Relaxed structures from a DFT study of CH3CH(CH2)CH3 adsorbed on Al/Rh-terminated RhAl(110)

They can include metastable forms and reference structures, such as a clean host or a free molecule. Learned potentials proposed many of the starting structures, and made any amorphous part.

A slab (Al32C4H9Rh32), relaxed in rev-vdW-DF2 with the first 32 atoms held:
77
Lattice="10.3569 0 0 -3.4523 9.7646 0 0 0 25" pbc="T T F"
Rh 0.863 1.221 6
Al 3.452 1.221 6
Rh 6.042 1.221 6
Al 8.631 1.221 6
Al 0 3.662 6
Rh 2.589 3.662 6
Al 5.178 3.662 6
Rh 7.768 3.662 6
Rh -0.863 6.103 6
Al 1.726 6.103 6
Rh 4.315 6.103 6
Al 6.905 6.103 6
Al -1.726 8.544 6
Rh 0.863 8.544 6
Al 3.452 8.544 6
Rh 6.042 8.544 6
Al 0 0 8.114
Rh 2.589 0 8.114
Al 5.178 0 8.114
Rh 7.768 0 8.114
Rh -0.863 2.441 8.114
Al 1.726 2.441 8.114
Rh 4.315 2.441 8.114
Al 6.905 2.441 8.114
Al -1.726 4.882 8.114
Rh 0.863 4.882 8.114
Al 3.452 4.882 8.114
Rh 6.042 4.882 8.114
Rh -2.589 7.324 8.114
Al 0 7.324 8.114
Rh 2.589 7.324 8.114
Al 5.179 7.324 8.114
Rh 0.863 1.22 10.187
Al 3.453 1.224 10.244
Rh 6.062 1.208 10.183
Al -0.001 3.661 10.248
Rh 2.584 3.664 10.183
Al 5.177 3.66 10.244
Rh 7.766 3.661 10.188
Rh -0.859 6.098 10.182
Rh 4.309 6.109 10.194
Al 6.906 6.105 10.245
Al -1.728 8.541 10.243
Rh 0.871 8.54 10.193
Rh 6.023 8.559 10.183
Al 8.633 1.223 10.274
Al 1.724 6.1 10.255
Al 3.454 8.544 10.275
Rh 4.315 2.446 12.242
Rh -2.59 7.325 12.242
Rh -0.855 2.453 12.258
Rh 0.858 4.876 12.258
Rh 6.038 4.885 12.252
Rh 2.585 7.32 12.284
Rh -0.861 9.761 12.25
Al 5.177 0.032 12.4
Al 1.731 2.437 12.438
Al 6.893 2.441 12.415
Al 3.451 4.867 12.418
Al 8.625 4.887 12.44
Al -0.019 7.316 12.415
Al 5.204 7.333 12.409
Al -3.45 9.755 12.412
Rh 4.309 9.762 12.389
H 2.606 7.559 14.375
C 7.823 0.036 14.592
H 8.128 1.065 14.836
H 5.204 9.153 14.919
H 5.695 0.209 14.995
C 2.819 7.943 15.41
C 3.124 9.435 15.404
H 3.675 7.361 15.789
H 1.931 7.701 16.014
C 6.756 0.157 16.853
H 6.915 1.244 16.885
H 4.177 9.436 17.318
H 2.417 9.686 17.462

A slab (Al32C4H9Rh32), relaxed in rev-vdW-DF2 with the first 32 atoms held:
77
Lattice="10.3569 0 0 -3.4523 9.7646 0 0 0 25" pbc="T T F"
Rh 0.863 1.221 6
Al 3.452 1.221 6
Rh 6.042 1.221 6
Al 8.631 1.221 6
Al 0 3.662 6
Rh 2.589 3.662 6
Al 5.178 3.662 6
Rh 7.768 3.662 6
Rh -0.863 6.103 6
Al 1.726 6.103 6
Rh 4.315 6.103 6
Al 6.905 6.103 6
Al -1.726 8.544 6
Rh 0.863 8.544 6
Al 3.452 8.544 6
Rh 6.042 8.544 6
Al 0 0 8.114
Rh 2.589 0 8.114
Al 5.178 0 8.114
Rh 7.768 0 8.114
Rh -0.863 2.441 8.114
Al 1.726 2.441 8.114
Rh 4.315 2.441 8.114
Al 6.905 2.441 8.114
Al -1.726 4.882 8.114
Rh 0.863 4.882 8.114
Al 3.452 4.882 8.114
Rh 6.042 4.882 8.114
Rh -2.589 7.324 8.114
Al 0 7.324 8.114
Rh 2.589 7.324 8.114
Al 5.179 7.324 8.114
Rh 0.843 1.233 10.183
Al 3.451 1.218 10.245
Rh 6.042 1.222 10.188
Rh 7.787 3.647 10.183
Rh 2.582 3.666 10.194
Al 5.18 3.663 10.244
Rh -0.857 6.097 10.193
Rh 4.311 6.107 10.183
Al 6.902 6.101 10.245
Al -1.724 8.547 10.243
Rh 0.869 8.541 10.182
Al 3.453 8.545 10.248
Rh 6.042 8.545 10.187
Al 8.629 1.218 10.274
Al 0.001 3.66 10.274
Al 1.728 6.106 10.255
Rh 2.588 -0.001 12.242
Rh 6.038 4.881 12.242
Rh 4.312 2.444 12.252
Rh 0.866 4.887 12.283
Rh -2.585 7.322 12.251
Rh 2.594 7.33 12.258
Rh 4.307 9.753 12.258
Al 0.01 0.001 12.412
Al 5.172 0.004 12.44
Rh -0.863 2.448 12.389
Al 1.725 2.414 12.41
Al 6.901 2.452 12.414
Al 3.467 4.888 12.418
Al 8.601 4.872 12.4
Al 0.001 7.343 12.415
Al 5.184 7.32 12.438
H 0.663 4.779 14.379
C 9.472 2.384 14.592
H 8.6 1.759 14.838
H -0.001 1.811 14.921
H 8.613 4.342 14.985
C -0.95 3.685 15.401
C 0.361 4.458 15.414
H 1.188 3.841 15.802
H 0.296 5.38 16.011
C 8.995 3.361 16.848
H 8.018 2.856 16.874
H -0.623 2.694 17.32
H -1.432 4.276 17.455

A slab (Al32C4H9Rh32), relaxed in rev-vdW-DF2 with the first 32 atoms held:
77
Lattice="10.3569 0 0 -3.4523 9.7646 0 0 0 25" pbc="T T F"
Rh 0.863 1.221 6
Al 3.452 1.221 6
Rh 6.042 1.221 6
Al 8.631 1.221 6
Al 0 3.662 6
Rh 2.589 3.662 6
Al 5.178 3.662 6
Rh 7.768 3.662 6
Rh -0.863 6.103 6
Al 1.726 6.103 6
Rh 4.315 6.103 6
Al 6.905 6.103 6
Al -1.726 8.544 6
Rh 0.863 8.544 6
Al 3.452 8.544 6
Rh 6.042 8.544 6
Al 0 0 8.114
Rh 2.589 0 8.114
Al 5.178 0 8.114
Rh 7.768 0 8.114
Rh -0.863 2.441 8.114
Al 1.726 2.441 8.114
Rh 4.315 2.441 8.114
Al 6.905 2.441 8.114
Al -1.726 4.882 8.114
Rh 0.863 4.882 8.114
Al 3.452 4.882 8.114
Rh 6.042 4.882 8.114
Rh -2.589 7.324 8.114
Al 0 7.324 8.114
Rh 2.589 7.324 8.114
Al 5.179 7.324 8.114
Rh 0.858 1.235 10.213
Al 3.453 1.22 10.246
Rh 6.043 1.218 10.184
Al 0.001 3.661 10.246
Rh 2.574 3.661 10.213
Al 5.174 3.661 10.236
Rh 7.771 3.653 10.19
Rh -0.854 6.103 10.19
Rh 4.309 6.11 10.177
Al 6.898 6.107 10.238
Al -1.727 8.548 10.235
Rh 0.866 8.543 10.184
Al 3.45 8.546 10.245
Rh 6.032 8.547 10.177
Al 8.627 1.224 10.265
Al 1.722 6.105 10.265
Rh 4.315 2.456 12.243
Rh 6.022 4.891 12.241
Rh 7.753 7.338 12.241
Rh -0.877 9.76 12.242
Rh 9.449 2.506 12.287
Rh 0.787 4.903 12.287
Rh 2.594 7.338 12.263
Rh 4.303 9.755 12.262
Al 5.166 0.009 12.427
Al 6.888 2.44 12.436
Al 3.45 4.907 12.373
Al 8.558 4.934 12.387
Al -0.004 7.339 12.436
Al 6.88 9.758 12.371
Al 1.748 2.425 12.501
Al 5.179 7.322 12.457
C 0.718 3.145 14.206
H -0.36 2.832 14.322
H 0.663 4.264 14.328
H 2.019 0.629 14.861
H 3.515 2.728 14.871
H 0.363 0.718 15.518
C 1.425 2.632 15.502
H 2.89 4.259 15.538
C 1.386 1.112 15.631
C 2.85 3.162 15.642
H 0.835 3.049 16.343
H 1.765 0.797 16.616
H 3.267 2.897 16.627

A slab (Al32C4H9Rh32), relaxed in rev-vdW-DF2 with the first 32 atoms held:
77
Lattice="10.3569 0 0 -3.4523 9.7646 0 0 0 25" pbc="T T F"
Rh 0.863 1.221 6
Al 3.452 1.221 6
Rh 6.042 1.221 6
Al 8.631 1.221 6
Al 0 3.662 6
Rh 2.589 3.662 6
Al 5.178 3.662 6
Rh 7.768 3.662 6
Rh -0.863 6.103 6
Al 1.726 6.103 6
Rh 4.315 6.103 6
Al 6.905 6.103 6
Al -1.726 8.544 6
Rh 0.863 8.544 6
Al 3.452 8.544 6
Rh 6.042 8.544 6
Al 0 0 8.114
Rh 2.589 0 8.114
Al 5.178 0 8.114
Rh 7.768 0 8.114
Rh -0.863 2.441 8.114
Al 1.726 2.441 8.114
Rh 4.315 2.441 8.114
Al 6.905 2.441 8.114
Al -1.726 4.882 8.114
Rh 0.863 4.882 8.114
Al 3.452 4.882 8.114
Rh 6.042 4.882 8.114
Rh -2.589 7.324 8.114
Al 0 7.324 8.114
Rh 2.589 7.324 8.114
Al 5.179 7.324 8.114
Rh 0.848 1.24 10.185
Al 3.452 1.219 10.243
Rh 6.054 1.213 10.195
Rh 2.589 3.659 10.19
Al 5.176 3.666 10.245
Rh 7.786 3.655 10.182
Rh -0.863 6.1 10.187
Rh 4.307 6.106 10.182
Al 6.901 6.101 10.24
Al -1.722 8.544 10.244
Rh 0.867 8.539 10.182
Rh 6.033 8.551 10.195
Al 8.634 1.223 10.267
Al 0.002 3.662 10.276
Al 1.723 6.098 10.251
Al 3.446 8.535 10.259
Rh 2.602 0.001 12.243
Rh 6.045 4.889 12.24
Rh 7.762 7.314 12.248
Rh 4.317 2.433 12.254
Rh 0.862 4.88 12.266
Rh 2.579 7.308 12.263
Rh 4.314 9.758 12.285
Al 1.719 2.434 12.441
Rh 9.472 2.38 12.388
Al 6.886 2.486 12.375
Al 3.459 4.872 12.441
Al 8.63 4.868 12.423
Al -0.009 7.321 12.438
Al 5.17 7.303 12.424
Al -3.401 9.754 12.375
Al 1.717 9.751 12.423
H 8.025 0.313 14.247
C 8.995 2.294 14.539
H 8.292 3.102 14.794
H -0.406 2.554 15.018
H -3.377 9.747 15.047
C 8.466 0.957 15.089
H 6.469 1.707 15.564
C 9.568 0.116 15.723
H 5.755 8.878 16.001
C 7.295 1.164 16.052
H 6.904 0.202 16.418
H 9.942 0.616 16.631
H 7.623 1.759 16.92

A slab (Al32C4H9Rh32), relaxed in rev-vdW-DF2 with the first 32 atoms held:
77
Lattice="10.3569 0 0 -3.4523 9.7646 0 0 0 25" pbc="T T F"
Rh 0.863 1.221 6
Al 3.452 1.221 6
Rh 6.042 1.221 6
Al 8.631 1.221 6
Al 0 3.662 6
Rh 2.589 3.662 6
Al 5.178 3.662 6
Rh 7.768 3.662 6
Rh -0.863 6.103 6
Al 1.726 6.103 6
Rh 4.315 6.103 6
Al 6.905 6.103 6
Al -1.726 8.544 6
Rh 0.863 8.544 6
Al 3.452 8.544 6
Rh 6.042 8.544 6
Al 0 0 8.114
Rh 2.589 0 8.114
Al 5.178 0 8.114
Rh 7.768 0 8.114
Rh -0.863 2.441 8.114
Al 1.726 2.441 8.114
Rh 4.315 2.441 8.114
Al 6.905 2.441 8.114
Al -1.726 4.882 8.114
Rh 0.863 4.882 8.114
Al 3.452 4.882 8.114
Rh 6.042 4.882 8.114
Rh -2.589 7.324 8.114
Al 0 7.324 8.114
Rh 2.589 7.324 8.114
Al 5.179 7.324 8.114
Rh 0.86 1.23 10.177
Al 3.455 1.218 10.248
Rh 6.047 1.198 10.217
Al 8.642 1.227 10.245
Al 0.005 3.665 10.243
Rh 2.591 3.662 10.188
Al 5.18 3.654 10.242
Rh 7.773 3.659 10.18
Rh -0.86 6.095 10.178
Rh 4.299 6.107 10.199
Al 6.907 6.096 10.241
Al -1.722 8.546 10.23
Rh 0.88 8.541 10.212
Al 3.454 8.547 10.248
Rh 6.046 8.543 10.183
Al 1.733 6.106 10.269
Rh 6.052 4.866 12.246
Rh -2.577 7.318 12.243
Rh 4.394 9.746 12.247
Rh -0.877 9.75 12.23
Rh 4.332 2.426 12.252
Rh -0.846 2.458 12.255
Rh 0.861 4.878 12.257
Rh 2.691 7.335 12.313
Al 0.034 0.008 12.424
Al 1.74 2.433 12.435
Al 6.918 2.443 12.387
Al 3.46 4.864 12.434
Al 8.628 4.88 12.45
Al -0.013 7.306 12.362
Al 5.245 7.284 12.396
Al 1.677 9.741 12.565
H 7.631 0.034 14.337
H 2.473 7.581 14.344
C 2.276 8.696 14.302
H 1.315 8.757 14.849
H 5.794 1.554 15.145
C 3.41 9.41 15.074
H 4.572 7.601 15.46
C 6.326 0.864 15.82
C 4.161 8.464 16.009
H 7.137 1.42 16.312
H 4.998 8.975 16.51
H 5.608 0.543 16.594
H 3.479 8.078 16.784
